Relaxed structures from a DFT study of one Xe atom in porous organosilicate glass (SiCOH) with two methyl groups to three Si (modelled as Si27C18O45H54)

They can include metastable forms, forms that only their symmetry keeps from distorting, and reference structures, such as a clean host or a free molecule. Many lattices were held, and may come from another functional. Learned potentials proposed many of the starting structures, and made any amorphous part.

A cell of the film with one added Xe (18 C, 54 H, 45 O, 27 Si and 1 Xe atoms), relaxed in r2SCAN+rVV10:
145
Lattice="13.1147 -0.3886 -0.0922 -0.3884 13.3201 0.3641 -0.1153 0.3827 12.5071" pbc="T T T"
O 9.899 -0.142 -0.048
O 3.19 1.027 0.16
H 11.405 9.89 0.222
Si 10.855 12.271 0.411
Si 8.397 -0.184 0.579
O 0.83 5.069 0.643
Si 2.067 11.08 0.696
H 11.521 2.845 1.046
H 9.832 10.113 1.007
O 7.998 1.298 1.118
Si 2.269 5.66 1.112
O 1.677 9.643 1.292
Si 3.139 0.384 1.635
H 6.208 3.724 1.644
H 7.865 4.35 1.558
Xe 11.224 6.874 1.566
H 3.438 3.589 1.699
O 1.963 7.068 1.842
O 11.585 12.55 1.842
O 2.499 12.102 1.879
C 7.163 3.782 2.176
C 3.14 4.496 2.236
O 8.039 12.099 2.201
H 4.493 8.75 2.319
H 6.815 9.313 2.263
O 4.553 0.64 2.356
Si 2.065 8.556 2.438
O 1.969 1.093 2.495
Si 7.817 2.1 2.52
H 4.042 4.949 2.661
H 2.481 4.191 3.056
H 7.003 4.338 3.105
C 3.746 8.882 3.11
C 7.245 9.591 3.229
O 12.619 10.523 3.16
O 9.247 2.16 3.286
H 8.275 9.217 3.259
Si 11.852 11.947 3.311
Si 5.593 0.203 3.512
O 6.805 1.269 3.506
H 3.843 9.906 3.489
Si 7.265 11.414 3.459
O 5.753 12.033 3.544
O 0.92 8.677 3.585
Si 1.243 1.091 3.938
H 3.994 8.191 3.922
H 6.676 9.086 4.014
O 10.483 11.688 4.112
O 0.683 2.565 4.297
Si 0.145 9.883 4.324
O -0.38 13.373 4.273
H 10.936 5.857 4.565
Si 9.832 2.013 4.798
O 11.279 2.74 4.795
H 2.684 6.168 4.949
O 8.007 11.809 4.852
O 4.89 0.225 4.96
O 2.287 0.661 5.083
O 12.087 8.845 5.133
O 10.048 0.452 5.181
H 9.664 6.944 5.166
O 1.209 10.726 5.207
Si 9.52 12.171 5.334
Si 12.787 2.718 5.379
C 10.579 6.407 5.439
H 8.527 3.852 5.778
O 0.055 4.649 5.782
Si 3.582 0.172 5.922
H 2.99 4.714 5.901
H 7.727 2.287 6.02
C 8.696 2.797 6.02
C 2.638 5.751 5.961
Si 11.851 7.558 6.099
H 10.324 5.669 6.208
H 2.418 8.377 6.298
O 0.179 7.203 6.384
Si 0.906 5.762 6.588
H 3.328 6.307 6.6
H 12.74 0.625 6.696
H 3.889 9.277 6.697
Si 1.904 10.72 6.674
H 9.855 10.232 6.805
O 2.945 11.96 6.762
C 12.933 1.683 6.9
C 2.831 9.15 6.948
C 9.939 11.318 6.904
H 9.107 2.745 7.033
H 3.915 2.288 7.14
H 10.971 11.54 7.199
C 3.852 1.227 7.401
H 0.82 2.152 7.428
O 11.354 8.143 7.53
H 12.22 2.013 7.664
O 0.679 10.926 7.735
H 9.278 11.648 7.712
H 4.786 0.951 7.902
H 2.756 8.79 7.979
H 3.035 1.097 8.119
O 0.884 5.419 8.183
H 4.782 10.226 8.905
H 4.694 7.321 9.035
Si 11.605 8.027 9.13
Si 0.491 10.807 9.335
O 12.314 6.597 9.435
H 4.454 5.636 9.517
H 2.693 3.579 9.611
Si 0.525 6.073 9.62
O 12.593 9.223 9.611
H 9.466 9.043 9.726
H 4.807 11.819 9.67
H 9.367 7.274 9.758
C 4.582 6.654 9.897
C 4.778 10.744 9.869
O -0.114 12.196 9.909
H 4.078 2.549 10.029
C 10 8.131 10.013
O 1.943 10.528 9.973
O 1.759 7.002 10.11
C 3.255 3.14 10.442
H 5.692 10.473 10.405
H 5.514 6.688 10.469
O 1.437 0.954 10.635
O 0.244 4.852 10.627
Si 3.287 10.304 10.848
Si 3.153 7.185 10.931
H 7.04 0.37 10.978
H 3.684 3.954 11.036
H 10.139 8.143 11.097
O 3.327 8.752 11.328
Si 0.052 13.033 11.283
Si 2.169 2.121 11.512
O 11.733 13.165 11.723
H 9.866 10.677 11.755
H 6.964 12.003 11.772
H 11.109 2.707 11.89
Si 0.103 4.315 12.161
O 3.191 11.265 12.167
C 6.683 12.981 12.175
O 1.037 2.99 12.271
O 3.085 6.311 12.299
H 10.829 4.396 12.353
O 0.668 12.059 12.426
C 11.483 3.532 12.504
H 5.671 12.898 12.588
C 10.367 10.862 12.711

A cell of the film with one added Xe (18 C, 54 H, 45 O, 27 Si and 1 Xe atoms), relaxed in r2SCAN+rVV10:
145
Lattice="13.1147 -0.3886 -0.0922 -0.3884 13.3201 0.3641 -0.1153 0.3827 12.5071" pbc="T T T"
O 9.879 -0.217 -0.027
C 11.544 3.205 0.016
O 3.13 1.033 0.186
C 10.475 10.407 0.347
H 11.398 9.819 0.405
Si 10.842 12.211 0.451
Si 8.391 -0.193 0.628
O 0.801 5.065 0.668
Si 2.056 11.053 0.697
O 8.039 1.326 1.092
H 11.47 2.858 1.052
Si 2.243 5.644 1.145
H 9.824 10.095 1.172
O 1.692 9.614 1.306
H 7.907 4.386 1.531
Si 3.134 0.364 1.648
H 6.251 3.757 1.582
H 3.407 3.563 1.704
O 1.941 7.043 1.895
O 2.492 12.085 1.87
O 11.599 12.554 1.857
C 7.194 3.815 2.134
H 6.787 9.434 2.173
O 4.577 0.608 2.317
C 3.112 4.464 2.254
H 4.492 8.695 2.345
O 8.034 12.17 2.311
Si 7.844 2.135 2.489
Si 2.063 8.539 2.468
O 2 1.06 2.563
H 4.017 4.91 2.68
H 2.457 4.15 3.073
H 7.012 4.369 3.06
C 3.749 8.853 3.134
H 8.194 9.204 3.224
C 7.182 9.621 3.176
O 12.678 10.569 3.202
O 9.263 2.197 3.276
Si 11.862 11.966 3.333
Si 5.601 0.256 3.517
O 6.819 1.31 3.464
H 3.86 9.882 3.494
Si 7.253 11.423 3.528
O 0.919 8.696 3.615
O 5.754 12.062 3.665
H 6.558 9.083 3.893
Si 1.251 1.086 3.993
H 11.236 6.318 4.021
H 3.988 8.173 3.959
O 10.487 11.672 4.113
O 0.727 2.575 4.349
O -0.41 13.416 4.307
Si 0.236 9.951 4.367
Si 9.84 2.014 4.787
O 11.302 2.713 4.799
H 9.822 7.049 4.81
O 4.881 0.394 4.949
H 2.676 6.143 4.949
O 8.03 11.717 4.928
C 10.773 6.537 4.989
O 10.014 0.443 5.146
O 2.256 0.619 5.16
O 1.371 10.785 5.17
O 12.231 8.982 5.283
Si 12.799 2.713 5.412
Si 9.543 12.153 5.351
H 10.566 5.578 5.475
H 8.575 3.867 5.8
O 0.044 4.647 5.827
Si 3.614 0.218 5.946
H 2.998 4.701 5.913
H 7.742 2.317 6.017
C 8.723 2.805 6.021
C 2.643 5.736 5.966
Si 11.894 7.567 6.016
H 2.418 8.387 6.347
O 0.2 7.203 6.4
Si 0.918 5.759 6.613
H 3.339 6.302 6.591
H 3.947 9.236 6.626
H 12.754 0.618 6.724
Si 2.034 10.765 6.655
O 3.11 11.977 6.749
H 10.044 10.267 6.84
C 12.926 1.679 6.935
C 2.901 9.164 6.943
C 10.045 11.357 6.927
H 9.136 2.727 7.032
Xe 7.217 8.396 7.035
H 3.851 2.326 7.198
H 11.062 11.662 7.203
C 3.842 1.259 7.441
O 11.195 7.937 7.438
H 0.803 2.159 7.484
H 12.192 1.996 7.684
O 0.812 11.025 7.704
H 9.373 11.645 7.742
H 4.789 1.02 7.935
H 2.872 8.846 7.989
H 3.032 1.08 8.157
O 0.916 5.43 8.21
H 4.758 10.183 8.895
H 4.652 7.243 9.041
Si 11.546 7.979 9.027
Si 0.494 10.789 9.27
O 12.305 6.599 9.418
O 12.527 9.228 9.356
H 2.613 3.554 9.622
H 4.402 5.569 9.551
Si 0.517 6.083 9.639
H 4.65 11.817 9.557
H 9.464 9.056 9.731
H 9.321 7.292 9.784
C 4.705 10.757 9.824
C 4.547 6.589 9.915
O -0.107 12.153 9.905
C 9.991 8.132 9.991
O 1.871 10.398 10.008
H 4.007 2.544 10.063
O 1.735 7.016 10.159
H 5.635 10.595 10.376
C 3.173 3.129 10.461
H 5.491 6.623 10.468
O 0.218 4.865 10.645
O 1.379 0.924 10.669
Si 3.255 10.266 10.841
H 7.007 0.234 11.031
Si 3.144 7.162 10.962
H 3.588 3.952 11.053
H 10.2 8.148 11.065
O 3.373 8.726 11.345
Si 0.022 12.975 11.292
Si 2.096 2.106 11.536
O 11.685 13.064 11.721
H 11.013 2.804 11.881
H 9.857 10.547 11.913
H 6.881 11.899 11.961
O 3.161 11.248 12.145
Si 0.057 4.327 12.178
O 0.954 2.974 12.286
O 3.064 6.303 12.339
C 6.64 12.917 12.285
H 10.808 4.483 12.42
O 0.64 12.01 12.439
H 5.632 12.904 12.714

A cell of the film with one added Xe (18 C, 54 H, 45 O, 27 Si and 1 Xe atoms), relaxed in r2SCAN+rVV10:
145
Lattice="13.1147 -0.3886 -0.0922 -0.3884 13.3201 0.3641 -0.1153 0.3827 12.5071" pbc="T T T"
O 3.096 1.013 0.18
C 10.495 10.328 0.331
O 9.416 12.982 0.329
H 11.432 9.768 0.425
Si 10.801 12.143 0.434
O 0.795 5.094 0.654
Si 2.008 11.047 0.682
H 11.419 2.933 0.995
Si 7.95 13.026 1.028
O 8.025 1.238 1.115
Si 2.24 5.656 1.144
H 9.825 10.002 1.134
O 1.644 9.601 1.28
H 6.343 3.754 1.498
H 8.024 4.317 1.465
Si 3.135 0.338 1.638
H 3.387 3.56 1.688
O 11.548 12.516 1.838
O 1.946 7.045 1.914
O 2.454 12.065 1.863
C 7.277 3.791 2.069
C 3.101 4.461 2.243
H 4.479 8.781 2.25
O 4.608 0.544 2.255
O 7.998 12.083 2.359
Si 7.855 2.098 2.484
Si 2.061 8.554 2.453
H 6.761 9.306 2.539
O 2.051 1.052 2.596
H 4.012 4.898 2.666
H 7.099 4.379 2.975
H 2.447 4.149 3.064
C 3.759 8.906 3.067
O 12.656 10.56 3.193
O 9.271 2.132 3.279
Si 11.84 11.957 3.319
H 3.855 9.931 3.442
Si 5.58 0.274 3.519
O 6.787 1.341 3.466
H 8.231 9.224 3.522
C 7.206 9.611 3.488
O 0.945 8.718 3.627
Si 7.255 11.44 3.657
O 5.754 12.077 3.772
H 4.044 8.219 3.871
Si 1.233 1.094 3.985
H 11.333 6.307 3.965
O 10.48 11.68 4.134
O 0.69 2.588 4.287
H 6.639 9.143 4.298
O -0.419 13.419 4.259
Si 0.238 9.967 4.366
H 9.898 7.029 4.721
Si 9.868 2.038 4.79
O 11.292 2.815 4.778
O 4.795 0.48 4.907
C 10.845 6.518 4.922
H 2.761 6.176 4.966
O 8.05 11.861 5.013
O 10.146 0.491 5.198
O 2.177 0.656 5.215
O 1.357 10.828 5.163
O 12.243 8.989 5.287
Si 12.802 2.766 5.364
H 10.628 5.555 5.395
Si 9.595 12.207 5.4
H 8.54 3.863 5.774
O 0.111 4.689 5.754
Si 3.569 0.268 5.947
H 3.071 4.739 5.943
H 7.75 2.293 6.001
C 8.716 2.807 6.006
C 2.705 5.771 5.983
Si 11.925 7.552 5.988
H 2.451 8.439 6.278
O 0.249 7.227 6.385
Si 0.965 5.78 6.587
H 3.379 6.345 6.624
H 3.965 9.291 6.618
Si 2.034 10.801 6.643
H 12.689 0.695 6.715
O 3.101 12.021 6.736
C 12.918 1.75 6.9
C 2.913 9.202 6.908
H 9.989 10.292 6.883
H 9.125 2.751 7.021
C 10.106 11.378 6.956
H 3.818 2.368 7.21
H 11.163 11.578 7.165
C 3.826 1.298 7.445
H 0.808 2.191 7.425
O 11.191 7.869 7.404
H 12.218 2.119 7.658
O 0.82 11.043 7.705
H 9.519 11.738 7.807
H 4.788 1.068 7.916
H 2.86 8.851 7.943
H 3.035 1.106 8.178
O 0.921 5.418 8.177
H 4.713 10.206 8.873
Si 11.535 7.954 8.992
H 4.762 7.214 9.088
O 12.439 9.266 9.294
Si 0.452 10.789 9.256
O 12.37 6.627 9.411
H 4.463 11.855 9.451
H 2.606 3.55 9.626
H 4.505 5.549 9.625
Si 0.563 6.083 9.611
H 9.342 7.161 9.726
H 9.403 8.931 9.691
C 4.608 10.819 9.772
C 9.97 8.03 9.947
O -0.122 12.163 9.893
C 4.63 6.579 9.971
O 1.79 10.333 10.029
H 3.982 2.518 10.072
O 1.811 6.987 10.107
H 5.546 10.767 10.331
Xe 7.505 3.463 10.383
C 3.155 3.114 10.467
O 0.257 4.873 10.625
H 5.553 6.63 10.557
O 1.317 0.94 10.679
Si 3.204 10.265 10.82
Si 3.188 7.16 10.959
H 10.168 8.045 11.023
H 3.582 3.93 11.061
O 3.396 8.732 11.322
Si -0.025 12.978 11.285
H 6.534 13.403 11.446
Si 2.063 2.106 11.543
O 11.623 13.035 11.703
H 11.016 2.844 11.822
H 9.918 10.449 11.881
O 3.107 11.247 12.123
H 6.762 11.77 12.086
Si 0.061 4.354 12.161
O 0.941 2.993 12.303
H 10.806 4.537 12.315
O 3.069 6.323 12.345
O 0.592 12.016 12.436
C 6.551 12.808 12.364
C 11.415 3.638 12.462
H 5.55 12.839 12.807

A cell of the film with one added Xe (18 C, 54 H, 45 O, 27 Si and 1 Xe atoms), relaxed in r2SCAN+rVV10:
145
Lattice="13.1147 -0.3886 -0.0922 -0.3884 13.3201 0.3641 -0.1153 0.3827 12.5071" pbc="T T T"
C 11.508 3.247 0.074
O 3.081 1.018 0.153
O 9.414 12.897 0.319
C 10.546 10.272 0.385
Si 10.817 12.094 0.437
H 11.494 9.728 0.453
O 0.809 5.05 0.68
Si 2.038 11.04 0.664
Si 7.945 12.962 1.009
O 8.062 1.172 1.123
H 11.446 2.887 1.107
Si 2.249 5.641 1.142
H 9.912 9.956 1.221
O 1.659 9.603 1.272
H 6.471 3.773 1.43
H 8.177 4.251 1.38
Si 3.128 0.35 1.615
H 3.416 3.563 1.71
O 2.48 12.07 1.837
O 11.562 12.519 1.827
O 1.94 7.041 1.891
C 7.406 3.781 1.999
C 3.141 4.476 2.249
H 4.471 8.767 2.208
O 4.587 0.591 2.25
O 7.95 11.974 2.309
Si 2.065 8.546 2.44
Si 7.904 2.074 2.463
O 2.024 1.05 2.562
H 4.061 4.926 2.639
H 7.258 4.405 2.886
H 6.604 9.221 2.873
C 3.77 8.885 3.042
H 2.508 4.182 3.093
O 12.644 10.561 3.196
O 9.307 2.068 3.282
Si 11.839 11.966 3.315
O 6.782 1.389 3.436
H 3.874 9.907 3.423
Si 5.575 0.322 3.503
O 0.947 8.719 3.611
H 8.189 9.235 3.663
C 7.168 9.63 3.713
Si 7.23 11.464 3.678
H 4.071 8.192 3.834
O 5.737 12.121 3.755
H 11.389 6.356 3.932
Si 1.233 1.1 3.966
O 10.469 11.712 4.123
O 0.697 2.595 4.276
O -0.419 13.423 4.258
Si 0.251 9.972 4.355
H 6.708 9.27 4.638
H 9.934 7.036 4.689
Si 9.899 2.042 4.798
O 11.309 2.846 4.779
O 4.812 0.535 4.904
C 10.886 6.533 4.888
O 8.041 12.006 4.981
H 2.815 6.145 5.079
O 1.383 10.837 5.128
O 2.193 0.66 5.182
O 10.218 0.515 5.255
H 10.677 5.555 5.332
O 12.276 8.998 5.3
Si 12.821 2.774 5.363
Si 9.597 12.246 5.395
H 8.534 3.874 5.707
O 0.143 4.689 5.771
Si 3.58 0.284 5.927
H 7.761 2.302 5.971
C 8.721 2.828 5.977
Si 11.941 7.559 5.986
H 3.094 4.734 6.102
C 2.723 5.766 6.102
H 2.451 8.438 6.269
O 0.256 7.227 6.414
H 3.983 9.283 6.548
Si 0.962 5.778 6.64
Si 2.064 10.81 6.607
H 12.701 0.692 6.697
O 3.135 12.028 6.692
H 3.372 6.358 6.753
H 9.895 10.263 6.81
C 12.932 1.744 6.89
C 2.939 9.209 6.87
C 10.05 11.341 6.926
H 9.114 2.811 6.998
H 3.788 2.364 7.23
H 11.11 11.493 7.159
C 3.806 1.291 7.445
H 0.823 2.181 7.415
O 11.177 7.878 7.386
H 12.233 2.109 7.651
O 0.854 11.054 7.672
H 9.463 11.69 7.782
H 4.766 1.063 7.92
H 2.914 8.878 7.913
H 3.012 1.074 8.167
O 0.862 5.415 8.228
H 4.753 10.163 8.87
Si 11.519 7.974 8.974
H 4.674 7.24 9.054
Si 0.496 10.777 9.222
O 12.521 9.217 9.255
H 4.168 5.573 9.356
O 12.252 6.596 9.423
H 4.602 11.806 9.499
H 2.518 3.547 9.606
Si 0.461 6.077 9.654
H 9.256 7.373 9.677
H 9.48 9.13 9.687
C 4.453 6.511 9.841
C 4.682 10.753 9.787
C 9.96 8.174 9.921
O -0.116 12.128 9.872
H 3.928 2.56 10.045
O 1.851 10.359 9.985
O 1.673 7.015 10.178
H 5.613 10.625 10.345
C 3.086 3.133 10.445
H 5.378 6.334 10.398
O 1.299 0.924 10.653
O 0.157 4.866 10.667
Si 3.242 10.244 10.808
Si 3.109 7.14 10.937
H 3.492 3.964 11.032
H 10.151 8.141 10.997
H 6.924 0.143 11.066
O 3.381 8.702 11.301
Si -0.022 12.947 11.263
Si 2.026 2.097 11.524
O 11.621 12.977 11.688
H 10.942 2.868 11.936
H 9.931 10.365 11.962
H 6.743 11.795 11.983
O 3.143 11.221 12.115
Si 0.021 4.328 12.203
O 0.888 2.955 12.292
O 3.057 6.299 12.326
C 6.543 12.819 12.315
O 0.624 12 12.409
H 10.797 4.545 12.503
Xe 6.921 8.18 12.616
H 5.542 12.837 12.758

A cell of the film with one added Xe (18 C, 54 H, 45 O, 27 Si and 1 Xe atoms), relaxed in r2SCAN+rVV10:
145
Lattice="13.1147 -0.3886 -0.0922 -0.3884 13.3201 0.3641 -0.1153 0.3827 12.5071" pbc="T T T"
O 9.892 -0.194 -0.009
C 11.53 3.192 0.054
O 3.133 1.045 0.188
C 10.472 10.426 0.399
H 11.391 9.833 0.454
Si 10.851 12.229 0.475
Si 8.399 -0.174 0.634
O 0.796 5.046 0.688
Si 2.07 11.061 0.708
O 8.039 1.345 1.091
H 11.463 2.851 1.093
Si 2.231 5.645 1.156
H 9.827 10.13 1.234
O 1.706 9.625 1.322
H 7.939 4.41 1.522
H 6.277 3.795 1.575
Si 3.142 0.377 1.652
H 3.42 3.583 1.734
O 1.914 7.048 1.895
O 2.508 12.096 1.876
O 11.614 12.583 1.875
C 7.221 3.846 2.126
H 6.802 9.442 2.227
O 4.582 0.633 2.321
C 3.12 4.488 2.274
H 4.492 8.67 2.348
O 8.035 12.191 2.32
Si 7.855 2.16 2.485
Si 2.062 8.538 2.478
O 2.005 1.067 2.568
H 4.024 4.949 2.686
H 2.474 4.179 3.103
H 7.045 4.404 3.052
C 3.753 8.826 3.141
C 7.195 9.65 3.227
O 12.667 10.576 3.209
O 9.276 2.209 3.27
H 8.208 9.235 3.286
Si 11.87 11.984 3.349
Si 5.608 0.29 3.523
O 6.823 1.347 3.462
H 3.874 9.85 3.513
Si 7.261 11.458 3.55
O 0.92 8.708 3.626
O 5.761 12.095 3.68
Si 1.26 1.102 3.999
H 11.24 6.32 4.047
H 3.989 8.135 3.958
H 6.57 9.126 3.953
O 10.492 11.703 4.129
O 0.722 2.591 4.332
O -0.391 13.418 4.329
Si 0.236 9.965 4.373
Si 9.851 2.049 4.785
O 11.307 2.758 4.795
H 9.83 7.066 4.828
O 8.037 11.773 4.945
O 4.892 0.437 4.956
H 2.727 6.164 5.03
C 10.778 6.55 5.012
O 10.039 0.483 5.163
O 2.269 0.662 5.173
O 1.371 10.808 5.166
O 12.238 8.997 5.298
Si 12.808 2.745 5.399
Si 9.553 12.194 5.368
H 10.564 5.598 5.507
H 8.587 3.91 5.785
O 0.074 4.677 5.802
Si 3.627 0.245 5.952
H 7.738 2.367 5.987
C 8.723 2.846 6.006
H 3.026 4.728 6.011
C 2.664 5.762 6.047
Si 11.901 7.583 6.035
O 0.206 7.221 6.424
H 2.387 8.412 6.361
Si 0.918 5.773 6.637
H 3.929 9.237 6.64
H 12.719 0.664 6.73
H 3.336 6.335 6.691
Si 2.037 10.796 6.65
O 3.125 11.997 6.73
C 12.933 1.72 6.928
H 10.061 10.307 6.854
C 10.054 11.397 6.945
H 9.121 2.763 7.023
Xe 7.294 8.364 7.046
C 2.881 9.186 6.952
H 3.867 2.332 7.239
H 11.066 11.709 7.226
C 3.855 1.261 7.464
H 0.821 2.169 7.457
O 11.2 7.955 7.456
H 12.226 2.071 7.689
O 0.818 11.077 7.7
H 9.376 11.676 7.759
H 4.801 1.011 7.955
H 2.841 8.875 8
H 3.045 1.071 8.176
O 0.86 5.416 8.227
H 4.794 10.143 8.928
Si 11.562 8 9.043
H 4.631 7.291 9.06
O 12.597 9.21 9.345
Si 0.519 10.811 9.264
O 12.271 6.596 9.447
H 4.38 5.603 9.523
H 2.582 3.557 9.623
H 4.754 11.774 9.607
Si 0.48 6.073 9.66
H 9.506 9.142 9.716
H 9.334 7.385 9.845
C 4.522 6.614 9.915
C 4.756 10.71 9.864
O -0.118 12.147 9.922
C 10.019 8.221 10.012
O 1.916 10.456 9.983
H 3.992 2.574 10.07
O 1.707 7.001 10.167
H 5.672 10.498 10.424
C 3.148 3.146 10.465
H 5.464 6.634 10.473
O 1.383 0.918 10.674
O 0.183 4.857 10.669
Si 3.271 10.272 10.851
H 7.036 0.247 11.026
Si 3.115 7.164 10.97
H 3.548 3.979 11.053
H 10.235 8.278 11.083
Si 0.025 12.973 11.305
O 3.326 8.729 11.358
Si 2.087 2.108 11.542
O 11.69 13.063 11.737
H 10.995 2.789 11.926
H 9.841 10.558 11.973
H 6.909 11.913 11.958
Si 0.04 4.313 12.202
O 3.174 11.252 12.156
O 0.934 2.958 12.295
O 3.047 6.303 12.345
C 6.661 12.93 12.28
H 10.794 4.47 12.458
O 0.651 12.011 12.451
H 5.649 12.912 12.698

A cell of the film with one added Xe (18 C, 54 H, 45 O, 27 Si and 1 Xe atoms), relaxed in r2SCAN+rVV10:
145
Lattice="13.1147 -0.3886 -0.0922 -0.3884 13.3201 0.3641 -0.1153 0.3827 12.5071" pbc="T T T"
O 9.892 -0.181 0.009
O 3.12 1.027 0.213
H 11.392 9.844 0.437
C 10.472 10.438 0.381
Si 10.85 12.24 0.488
O 0.853 5.089 0.611
Si 8.401 -0.171 0.657
Si 2.048 11.063 0.735
H 11.467 2.943 0.977
O 8.029 1.347 1.106
Si 2.278 5.672 1.128
H 9.822 10.129 1.207
O 1.69 9.614 1.325
H 3.459 3.587 1.64
H 6.313 3.821 1.593
H 7.984 4.413 1.584
Si 3.122 0.37 1.681
O 1.938 7.039 1.92
O 2.469 12.09 1.918
O 11.606 12.571 1.896
C 7.246 3.85 2.164
C 3.145 4.467 2.213
H 6.763 9.467 2.166
O 4.567 0.614 2.345
O 8.054 12.202 2.348
H 4.479 8.695 2.356
Si 7.853 2.152 2.508
Si 2.054 8.538 2.49
O 1.993 1.079 2.593
H 4.038 4.91 2.666
H 2.483 4.12 3.013
H 7.059 4.395 3.095
C 3.742 8.85 3.151
H 8.188 9.22 3.188
C 7.177 9.641 3.164
O 12.686 10.583 3.235
O 9.273 2.17 3.296
Si 11.867 11.978 3.371
Si 5.604 0.276 3.536
O 6.809 1.344 3.474
H 3.857 9.875 3.519
Si 7.259 11.436 3.545
O 0.903 8.695 3.63
O 5.766 12.086 3.681
H 6.565 9.095 3.886
Si 1.259 1.089 4.031
H 11.107 6.375 4.032
H 3.985 8.16 3.967
O 10.491 11.683 4.148
O -0.406 13.424 4.35
O 0.742 2.576 4.406
Si 0.232 9.949 4.393
Si 9.834 1.999 4.814
O 11.305 2.677 4.826
H 2.518 6.14 4.779
H 9.739 7.121 4.884
O 4.9 0.415 4.975
C 10.684 6.585 5.019
O 8.03 11.695 4.954
O 9.984 0.432 5.199
O 2.272 0.605 5.182
O 1.377 10.756 5.205
O 12.212 8.991 5.298
Si 9.537 12.143 5.387
Si 12.792 2.684 5.461
H 10.474 5.625 5.5
H 8.587 3.885 5.791
H 2.984 4.758 5.774
C 2.585 5.777 5.81
O 0.009 4.617 5.903
Si 3.633 0.211 5.966
H 7.73 2.35 6.021
C 8.718 2.824 6.028
Si 11.854 7.579 6.028
H 3.298 6.403 6.353
O 0.147 7.188 6.376
H 3.685 9.002 6.361
Si 0.914 5.769 6.582
H 12.732 0.574 6.749
Si 2.039 10.778 6.689
O 3.148 11.961 6.74
H 2.126 8.364 6.918
H 10.053 10.249 6.864
C 12.911 1.631 6.971
H 9.12 2.753 7.044
C 10.047 11.339 6.957
Xe 7.156 8.487 7.087
C 2.852 9.169 7.051
H 3.829 2.308 7.239
H 11.062 11.649 7.23
C 3.845 1.238 7.472
H 0.789 2.1 7.522
O 11.189 7.953 7.465
H 12.179 1.945 7.723
O 0.826 11.105 7.731
H 9.377 11.616 7.778
H 4.801 1.017 7.958
H 3.232 9.112 8.073
H 3.044 1.035 8.192
O 1.035 5.503 8.186
H 4.809 10.404 8.914
H 4.651 7.23 9.001
Si 11.586 7.98 9.043
O 12.592 9.215 9.347
Si 0.51 10.822 9.29
O 12.348 6.59 9.396
H 2.661 3.528 9.629
H 4.418 5.579 9.584
Si 0.587 6.113 9.619
H 4.652 11.987 9.681
H 9.373 7.308 9.837
H 9.537 9.07 9.805
C 4.569 6.614 9.903
C 4.727 10.913 9.878
O -0.145 12.15 9.947
C 10.057 8.137 10.045
O 1.898 10.473 10.028
H 4.047 2.523 10.106
O 1.764 7.071 10.183
H 5.526 6.671 10.432
H 5.654 10.738 10.432
C 3.204 3.109 10.482
O 0.304 4.862 10.593
O 1.395 0.91 10.68
Si 3.282 10.342 10.86
Si 3.188 7.222 10.958
H 7.01 0.228 11.063
H 3.607 3.938 11.075
H 10.282 8.136 11.115
O 3.436 8.79 11.311
Si 0.018 12.981 11.324
Si 2.106 2.097 11.547
H 11.028 2.887 11.803
O 11.694 13.096 11.761
H 9.85 10.58 11.948
H 6.941 11.901 11.989
Si 0.099 4.35 12.13
O 3.164 11.28 12.194
O 0.956 2.975 12.272
H 10.861 4.576 12.327
C 6.664 12.91 12.315
C 11.453 3.664 12.447
O 3.121 6.387 12.351
O 0.633 12.015 12.472
H 5.658 12.86 12.745
